Relaxed structures from a DFT study of a neutral As atom on Si's site in clean Si(001)-2×1

They can include metastable forms and reference structures, such as a clean host or a free molecule. Learned potentials proposed many of the starting structures, and made any amorphous part.

A slab (AsH32Si223, net moment 1 μB), relaxed in r2SCAN+rVV10 with the first 64 atoms held:
256
Lattice="15.3748 0 0 0 15.3748 0 0 0 32.5" pbc="T T F"
H 1.133 1.922 6
H 2.711 1.922 6
H 4.977 1.922 6
H 6.554 1.922 6
H 8.82 1.922 6
H 10.398 1.922 6
H 12.664 1.922 6
H 14.242 1.922 6
H 1.133 5.766 6
H 2.711 5.766 6
H 4.977 5.766 6
H 6.554 5.766 6
H 8.82 5.766 6
H 10.398 5.766 6
H 12.664 5.766 6
H 14.242 5.766 6
H 1.133 9.609 6
H 2.711 9.609 6
H 4.977 9.609 6
H 6.554 9.609 6
H 8.82 9.609 6
H 10.398 9.609 6
H 12.664 9.609 6
H 14.242 9.609 6
H 1.133 13.453 6
H 2.711 13.453 6
H 4.977 13.453 6
H 6.554 13.453 6
H 8.82 13.453 6
H 10.398 13.453 6
H 12.664 13.453 6
H 14.242 13.453 6
Si 0 1.922 6.968
Si 3.844 1.922 6.968
Si 7.687 1.922 6.968
Si 11.531 1.922 6.968
Si 0 5.766 6.968
Si 3.844 5.766 6.968
Si 7.687 5.766 6.968
Si 11.531 5.766 6.968
Si 0 9.609 6.968
Si 3.844 9.609 6.968
Si 7.687 9.609 6.968
Si 11.531 9.609 6.968
Si 0 13.453 6.968
Si 3.844 13.453 6.968
Si 7.687 13.453 6.968
Si 11.531 13.453 6.968
Si 0 0 8.327
Si 3.844 0 8.327
Si 7.687 0 8.327
Si 11.531 0 8.327
Si 0 3.844 8.327
Si 3.844 3.844 8.327
Si 7.687 3.844 8.327
Si 11.531 3.844 8.327
Si 0 7.687 8.327
Si 3.844 7.687 8.327
Si 7.687 7.687 8.327
Si 11.531 7.687 8.327
Si 0 11.531 8.327
Si 3.844 11.531 8.327
Si 7.687 11.531 8.327
Si 11.531 11.531 8.327
Si 1.921 0 9.681
Si 5.766 0 9.687
Si 9.609 0 9.68
Si 13.453 0 9.688
Si 1.922 3.841 9.681
Si 5.768 3.838 9.689
Si 9.607 3.838 9.682
Si 13.453 3.841 9.689
Si 1.922 7.687 9.681
Si 5.766 7.687 9.684
Si 9.608 7.687 9.676
Si 13.453 7.687 9.689
Si 1.922 11.534 9.681
Si 5.768 11.537 9.689
Si 9.607 11.537 9.682
Si 13.453 11.533 9.689
Si 1.92 1.92 11.037
Si 9.612 1.919 11.04
Si 1.917 5.765 11.034
Si 5.747 5.769 11.046
Si 9.627 5.769 11.033
Si 13.457 5.764 11.048
Si 1.917 9.61 11.034
Si 5.747 9.606 11.046
Si 9.627 9.605 11.033
Si 13.457 9.61 11.048
Si 1.92 13.454 11.037
Si 9.612 13.455 11.04
Si 5.763 1.919 11.054
Si 13.455 1.921 11.051
Si 5.763 13.456 11.054
Si 13.455 13.454 11.051
Si 0.008 1.92 12.405
Si 3.832 1.918 12.404
Si 7.696 1.918 12.399
Si 11.526 1.918 12.404
Si 7.695 5.712 12.371
Si 0.008 5.763 12.406
Si 3.826 5.757 12.407
Si 11.532 5.757 12.407
Si 0.008 9.612 12.406
Si 3.826 9.618 12.407
Si 11.532 9.618 12.407
Si 7.695 9.663 12.371
Si 0.008 13.454 12.405
Si 3.832 13.457 12.404
Si 7.696 13.456 12.399
Si 11.526 13.457 12.404
Si 0.017 0 13.765
Si 3.833 0 13.768
Si 7.704 0 13.77
Si 11.524 0 13.767
Si 0.01 3.841 13.765
Si 3.822 3.837 13.766
Si 7.696 3.829 13.785
Si 11.521 3.837 13.766
Si 0.017 7.687 13.76
Si 3.822 7.688 13.75
As 7.703 7.687 13.765
Si 11.536 7.688 13.75
Si 0.01 11.533 13.765
Si 3.822 11.538 13.766
Si 7.696 11.545 13.785
Si 11.521 11.538 13.766
Si 5.769 0 15.098
Si 13.46 0 15.099
Si 5.752 3.835 15.1
Si 13.452 3.841 15.101
Si 5.717 7.688 15.14
Si 13.462 7.688 15.106
Si 5.752 11.54 15.1
Si 13.452 11.534 15.101
Si 1.924 0 15.153
Si 9.616 0 15.152
Si 1.914 3.841 15.154
Si 9.615 3.835 15.154
Si 1.922 7.687 15.159
Si 9.67 7.687 15.192
Si 1.915 11.534 15.154
Si 9.615 11.54 15.154
Si 13.455 1.92 16.449
Si 13.456 5.763 16.448
Si 13.456 9.612 16.448
Si 13.454 13.455 16.45
Si 1.922 1.92 16.525
Si 5.766 1.917 16.453
Si 9.609 1.917 16.529
Si 5.772 5.747 16.458
Si 9.603 5.748 16.533
Si 1.922 5.763 16.523
Si 1.922 9.612 16.523
Si 5.772 9.628 16.458
Si 9.603 9.627 16.533
Si 1.922 13.455 16.525
Si 5.766 13.458 16.453
Si 9.609 13.458 16.529
Si 3.882 1.92 17.847
Si 7.648 1.921 17.848
Si 11.573 1.921 17.846
Si 15.336 1.922 17.846
Si 3.879 5.769 17.847
Si 11.576 5.769 17.847
Si 15.336 5.765 17.847
Si 3.879 9.605 17.848
Si 11.576 9.606 17.846
Si 15.336 9.61 17.847
Si 3.881 13.454 17.847
Si 7.649 13.454 17.848
Si 11.572 13.454 17.846
Si 15.336 13.454 17.846
Si 7.649 5.765 17.859
Si 7.648 9.61 17.859
Si 3.879 0 19.208
Si 7.608 0 19.208
Si 11.565 0 19.207
Si 15.299 0 19.206
Si 3.927 3.843 19.203
Si 7.654 3.839 19.211
Si 11.606 3.843 19.205
Si 15.343 3.843 19.205
Si 3.88 7.687 19.209
Si 7.608 7.687 19.214
Si 11.564 7.688 19.208
Si 15.299 7.688 19.206
Si 3.927 11.532 19.204
Si 7.654 11.536 19.212
Si 11.606 11.532 19.205
Si 15.343 11.532 19.205
Si 1.897 0 20.448
Si 9.583 0.001 20.447
Si 1.951 3.845 20.444
Si 1.896 7.688 20.449
Si 1.951 11.529 20.443
Si 9.636 3.844 20.451
Si 9.584 7.688 20.451
Si 9.636 11.531 20.452
Si 5.737 0 20.68
Si 13.426 0 20.677
Si 5.794 3.844 20.681
Si 13.481 3.846 20.676
Si 5.736 7.687 20.684
Si 13.427 7.687 20.678
Si 5.794 11.531 20.681
Si 13.481 11.53 20.676
Si 1.925 1.924 21.775
Si 9.611 1.92 21.779
Si 1.923 5.764 21.776
Si 9.61 5.766 21.779
Si 1.923 9.611 21.777
Si 9.611 9.609 21.781
Si 1.925 13.451 21.774
Si 9.611 13.455 21.777
Si 5.767 1.921 22.08
Si 13.452 1.923 22.076
Si 5.767 5.764 22.083
Si 13.452 5.766 22.079
Si 5.766 9.61 22.083
Si 13.453 9.61 22.078
Si 5.766 13.453 22.081
Si 13.453 13.452 22.076
Si 0.113 1.82 23.309
Si 7.799 1.815 23.313
Si 3.734 2.029 23.312
Si 11.42 2.026 23.315
Si 3.733 5.66 23.313
Si 11.419 5.664 23.314
Si 0.113 5.868 23.312
Si 7.8 5.87 23.313
Si 0.113 9.506 23.313
Si 7.799 9.502 23.314
Si 3.733 9.716 23.312
Si 11.42 9.713 23.316
Si 3.733 13.347 23.311
Si 11.419 13.352 23.313
Si 0.114 13.554 23.309
Si 7.8 13.558 23.311
Si 2.861 0.001 24.041
Si 0.991 3.843 24.049
Si 8.674 3.842 24.043
Si 2.859 7.688 24.042
Si 0.992 11.531 24.05
Si 8.673 11.53 24.042
Si 10.543 0.002 24.051
Si 10.542 7.689 24.053
Si 0.64 -0.001 24.752
Si 3.213 3.844 24.766
Si 10.893 3.845 24.76
Si 0.64 7.686 24.757
Si 8.319 7.686 24.767
Si 3.214 11.532 24.766
Si 10.892 11.534 24.759
Si 8.32 15.373 24.765
